Relaxed point defects in Bi3AsTe3 (P21/m)

Each is one defect in a periodic cell, named by the atoms that it adds and removes. Nearby atoms may have rearranged, and its site needn't be the most stable one. Unless it was free, the lattice is the bulk crystal's, which may come from another functional.

One interstitial Bi atom (As8Bi25Te24, charge +4, atomic moments summing to 0.5 μB), relaxed in r2SCAN+rVV10:
57
Lattice="8.8095 -8.6701 0.1616 -8.8095 -8.6701 -0.1616 0.3536 -8.6701 -12.2449" pbc="T T T"
Te -2.855 -20.561 -10.919
Bi -5.181 -18.424 -10.898
Te -2.853 -16.287 -10.921
Te -7.179 -16.161 -10.923
Te -2.943 -11.882 -10.892
Te 1.631 -12.016 -10.761
Te 1.659 -20.651 -10.667
Te 5.863 -16.293 -10.733
Te 1.659 -16.199 -10.667
Bi -0.806 -22.751 -10.563
Bi -0.57 -18.425 -10.56
Bi -0.805 -14.096 -10.563
Bi -0.835 -9.752 -10.564
Te -5.245 -14.099 -8.287
Te 3.563 -14.077 -8.127
Te 3.52 -18.426 -7.872
Bi -3.236 -11.951 -7.881
Bi -3.182 -16.178 -7.802
As -0.864 -18.424 -7.716
Bi 5.572 -16.227 -7.721
As -0.885 -14.086 -7.711
As -0.873 -9.753 -7.693
Bi 5.628 -12.001 -7.638
Te 3.568 -9.756 -7.647
Bi 0.959 -20.598 -7.478
Bi 0.959 -16.249 -7.479
As 7.925 -14.093 -7.549
Bi 0.957 -11.911 -7.434
Bi 0.958 -7.596 -7.434
As -7.611 -11.92 -4.798
Bi -5.33 -9.753 -4.806
Te -3.223 -16.254 -4.665
Te -3.232 -11.934 -4.687
Te -3.231 -7.568 -4.69
As 1.198 -16.254 -4.637
As 1.179 -11.906 -4.606
As 1.178 -7.6 -4.606
Bi -0.704 -18.423 -4.471
Bi -5.381 -14.099 -4.509
Bi -0.713 -14.081 -4.451
Te 5.586 -11.92 -4.504
Bi -0.713 -5.424 -4.453
Bi -0.745 -9.753 -4.421
Bi 3.429 -14.078 -4.346
Bi 3.47 -9.753 -4.128
Te -5.362 -9.756 -1.753
Te -1.145 -14.11 -1.591
Te -1.166 -9.75 -1.566
Te -1.146 -5.395 -1.593
Bi 1.177 -16.258 -1.527
Te 3.432 -14.076 -1.456
Te 3.433 -5.431 -1.459
Bi 1.176 -3.249 -1.526
Bi 1.144 -11.932 -1.381
Te 7.679 -9.754 -1.442
Bi 1.144 -7.572 -1.381
Te 3.419 -9.752 -1.27

Te in place of one Bi atom (As8Bi23Te25, charge +1), relaxed in r2SCAN+rVV10:
56
Lattice="8.8095 -8.6701 0.1616 -8.8095 -8.6701 -0.1616 0.3536 -8.6701 -12.2449" pbc="T T T"
Te -3.07 -20.586 -10.9
Te -3.063 -16.257 -10.879
Te -3.068 -11.932 -10.899
Te -7.317 -16.26 -10.777
Bi -0.863 -22.747 -10.708
Bi -0.835 -18.421 -10.689
Te 5.746 -16.262 -10.722
Bi -0.832 -14.094 -10.687
Bi -0.862 -9.77 -10.707
Te 1.497 -20.603 -10.628
Te 1.509 -16.265 -10.645
Te 1.497 -11.915 -10.627
Bi -3.224 -16.258 -7.931
Bi -3.239 -11.92 -7.942
Bi 5.565 -16.259 -7.769
Te -5.32 -14.095 -7.765
Bi 5.571 -11.928 -7.783
Bi 0.915 -7.587 -7.773
Bi 0.94 -20.594 -7.726
As -0.932 -18.422 -7.683
Bi 0.933 -16.258 -7.748
As -0.931 -14.097 -7.682
Bi 0.94 -11.924 -7.723
As -0.935 -9.758 -7.685
Te 3.487 -18.431 -7.635
Te 3.487 -14.089 -7.636
Te 3.49 -9.754 -7.607
As 7.875 -14.09 -7.523
As -7.523 -11.921 -4.696
Bi -0.577 -18.432 -4.586
Te -3.127 -16.258 -4.565
Bi -0.577 -14.082 -4.587
Bi -0.584 -9.781 -4.596
Te -3.133 -7.59 -4.571
Bi -0.586 -5.395 -4.6
As 1.283 -16.258 -4.54
Bi -5.194 -14.092 -4.499
Te -3.125 -11.91 -4.546
As 1.287 -11.922 -4.535
Bi -5.209 -9.747 -4.481
Te 5.682 -11.937 -4.384
As 1.302 -7.586 -4.412
Bi 3.603 -14.102 -4.323
Bi 3.616 -9.755 -4.337
Bi 1.179 -16.258 -1.616
Te -1.174 -14.065 -1.606
Bi 1.18 -11.923 -1.587
Te -1.117 -9.682 -1.609
Te 1.191 -7.59 -1.628
Te -1.111 -5.492 -1.608
Bi 1.177 -3.246 -1.588
Te -5.412 -9.76 -1.517
Te 3.399 -14.089 -1.354
Te 7.638 -9.781 -1.444
Te 3.358 -9.685 -1.349
Te 3.354 -5.494 -1.348

As in place of one Te atom (As9Bi24Te23, charge -1), relaxed in r2SCAN+rVV10:
56
Lattice="8.8095 -8.6701 0.1616 -8.8095 -8.6701 -0.1616 0.3536 -8.6701 -12.2449" pbc="T T T"
Te -3.059 -20.602 -10.904
Te -3.06 -11.911 -10.905
Te -7.302 -16.258 -10.804
Te -3.054 -16.256 -10.81
Bi -0.818 -22.748 -10.673
Bi -0.898 -18.381 -10.675
Te 5.765 -16.257 -10.726
Bi -0.898 -14.134 -10.673
Bi -0.818 -9.768 -10.672
Te 1.505 -20.592 -10.632
Te 1.486 -16.259 -10.642
Te 1.504 -11.921 -10.632
Te -5.325 -14.095 -7.871
Bi -3.248 -11.927 -7.948
Bi 5.579 -16.258 -7.777
Bi 5.56 -11.918 -7.786
Bi 0.938 -20.581 -7.675
As -0.953 -18.417 -7.712
Te 3.481 -18.422 -7.656
Bi 0.925 -16.258 -7.688
As -0.953 -14.099 -7.711
Te 3.481 -14.093 -7.656
Bi 0.937 -11.936 -7.674
As -0.936 -9.758 -7.703
Te 3.483 -9.748 -7.709
Bi 0.929 -7.587 -7.678
Bi -3.228 -16.258 -7.643
As 7.873 -14.087 -7.541
As -3.12 -16.256 -4.718
As -7.565 -11.85 -4.723
Bi -0.638 -18.385 -4.554
As 1.272 -16.255 -4.559
Bi -0.639 -14.128 -4.554
As 1.245 -11.993 -4.562
Te -3.149 -11.932 -4.619
Te -3.141 -7.586 -4.603
As 1.264 -7.584 -4.566
Bi -5.062 -14.275 -4.508
Te 5.66 -11.907 -4.456
Bi -5.226 -9.763 -4.465
Bi -0.563 -9.791 -4.545
Bi -0.565 -5.38 -4.543
Bi 3.584 -14.081 -4.304
Bi 3.747 -9.568 -4.343
Bi 1.16 -16.256 -1.558
Te -1.166 -14.086 -1.606
Bi 1.201 -11.919 -1.574
Te -1.145 -9.753 -1.625
Bi 1.203 -7.586 -1.571
Te -1.144 -5.415 -1.624
Bi 1.202 -3.25 -1.574
Te -5.406 -9.742 -1.509
Te 7.642 -9.752 -1.442
Te 3.427 -9.74 -1.388
Te 3.428 -5.433 -1.391
Te 3.405 -14.1 -1.347

Bi in place of one Te atom (As8Bi25Te23, charge -1), loosely relaxed in r2SCAN+rVV10:
56
Lattice="8.8095 -8.6701 0.1616 -8.8095 -8.6701 -0.1616 0.3536 -8.6701 -12.2449" pbc="T T T"
Te -3.066 -20.602 -10.907
Te -3.07 -11.913 -10.911
Te -7.3 -16.261 -10.825
Bi -0.808 -22.745 -10.71
Bi -0.899 -18.379 -10.685
Te -3.049 -16.255 -10.712
Te 1.475 -16.26 -10.659
Te 5.759 -16.256 -10.744
Bi -0.898 -14.137 -10.689
Bi -0.811 -9.771 -10.706
Te 1.508 -20.592 -10.647
Te 1.504 -11.928 -10.647
Bi -3.234 -11.927 -7.956
Bi 5.596 -16.257 -7.805
Te -5.301 -14.119 -7.84
Bi 5.575 -11.92 -7.792
Bi 0.958 -20.592 -7.679
As -0.934 -18.435 -7.721
Te 3.486 -18.42 -7.663
Bi 0.942 -16.258 -7.686
As -0.934 -14.083 -7.722
Te 3.485 -14.097 -7.66
Bi 0.957 -11.925 -7.68
As -0.924 -9.758 -7.735
Te 3.509 -9.73 -7.68
Bi 0.945 -7.588 -7.681
As 7.887 -14.089 -7.572
Bi -3.188 -16.258 -7.531
As -7.526 -11.92 -4.738
Bi -0.579 -18.407 -4.605
As 1.281 -16.254 -4.588
Bi -0.58 -14.101 -4.61
Te -3.144 -11.904 -4.614
As 1.284 -11.92 -4.576
Bi -0.569 -9.764 -4.572
Te -3.139 -7.586 -4.611
As 1.272 -7.585 -4.577
Bi -0.569 -5.409 -4.577
Bi -5.196 -14.092 -4.529
Bi -5.22 -9.75 -4.472
Te 5.667 -11.936 -4.449
Bi 3.616 -9.748 -4.369
Bi -3.076 -16.255 -4.254
Bi 3.59 -14.093 -4.31
Bi 1.142 -16.254 -1.569
Te -1.185 -14.084 -1.633
Bi 1.186 -11.918 -1.571
Te -1.16 -9.754 -1.642
Bi 1.182 -7.584 -1.581
Te -1.162 -5.413 -1.643
Bi 1.184 -3.248 -1.573
Te -5.419 -9.733 -1.515
Te 7.623 -9.75 -1.471
Te 3.39 -14.106 -1.353
Te 3.373 -9.776 -1.382
Te 3.374 -5.397 -1.379
